Relaxed structures: Pnma BaBr2(001) on P63/m AcBr3(10-10)

1 cell of BaBr2(001) on 1 of AcBr3(10-10), with [010] along [0001]; the film is strained by −1.9% and −4.7% in the plane and +3.3% along its normal. The learned potential PET-MAD placed the film on the substrate, for up to three pairs of terminations. DFT then relaxed up to 6 Å on each side of the interface, with the rest of the substrate held and the rest of the film rigid, and the same atoms of each slab alone.

The interface (6 Ac, 8 Ba and 34 Br atoms), relaxed in r2SCAN+rVV10:
48
Lattice="4.706 0 0 0 8.0832 0 0 0 53.76" pbc="T T F"
Br 3.527 5.131 6.961
Br 3.53 1.901 8.386
Ac 1.177 4.107 8.796
Br 1.174 7.277 9.002
Br 3.533 4.882 10.794
Ac 3.524 0.008 10.988
Br 1.177 2.155 11.315
Br 1.177 6.784 12.704
Br 3.53 1.299 13.905
Br 3.53 5.933 15.38
Ac 1.177 0 15.638
Br 1.177 3.19 15.98
Br 3.53 0.852 17.63
Ac 3.53 4.042 17.971
Br 1.177 6.192 18.23
Br 1.177 2.743 19.705
Br 3.53 5.34 20.905
Br 3.533 1.892 22.356
Ac 1.179 4.042 22.608
Br 1.182 7.227 22.921
Br 3.534 4.868 24.609
Ac 3.536 0.036 24.947
Br 1.183 2.104 25.167
Br 1.185 6.717 26.504
Br 3.539 0.717 28.279
Br 1.187 3.503 28.317
Ba 3.54 5.53 28.601
Br 1.188 6.595 30.453
Ba 1.186 1.609 30.824
Br 3.54 3.848 31.492
Br 3.541 7.906 33.007
Ba 1.19 5.642 33.506
Br 1.187 2.439 34.023
Br 3.543 4.767 35.505
Ba 3.541 1.562 36.018
Br 1.189 7.383 36.518
Br 1.191 3.337 38.134
Ba 3.542 5.599 38.635
Br 3.545 0.72 39.144
Br 1.189 6.476 40.627
Ba 1.191 1.596 41.143
Br 3.543 3.859 41.639
Br 3.538 7.901 43.252
Ba 1.183 5.662 43.895
Br 1.186 2.501 44.189
Ba 3.538 1.554 46.037
Br 3.537 4.78 45.997
Br 1.187 7.712 46.814

The strained slab of Pnma BaBr2(001) alone (8 Ba and 16 Br atoms), relaxed in r2SCAN+rVV10:
24
Lattice="4.706 0 0 0 8.0832 0 0 0 32" pbc="T T F"
Br 1.188 3.67 6.516
Br 3.541 0.73 7.324
Ba 3.541 5.593 7.281
Br 1.191 6.546 9.13
Ba 1.189 1.624 9.429
Br 3.541 3.863 10.068
Br 3.544 7.906 11.677
Ba 1.192 5.642 12.176
Br 1.19 2.439 12.692
Br 3.546 4.767 14.175
Ba 3.543 1.562 14.688
Br 1.191 7.383 15.187
Br 1.194 3.337 16.803
Ba 3.544 5.599 17.304
Br 3.547 0.72 17.814
Br 1.191 6.476 19.297
Ba 1.193 1.596 19.812
Br 3.546 3.86 20.309
Br 3.541 7.902 21.922
Ba 1.186 5.662 22.564
Br 1.188 2.501 22.858
Ba 3.541 1.555 24.707
Br 3.54 4.78 24.667
Br 1.19 7.712 25.484
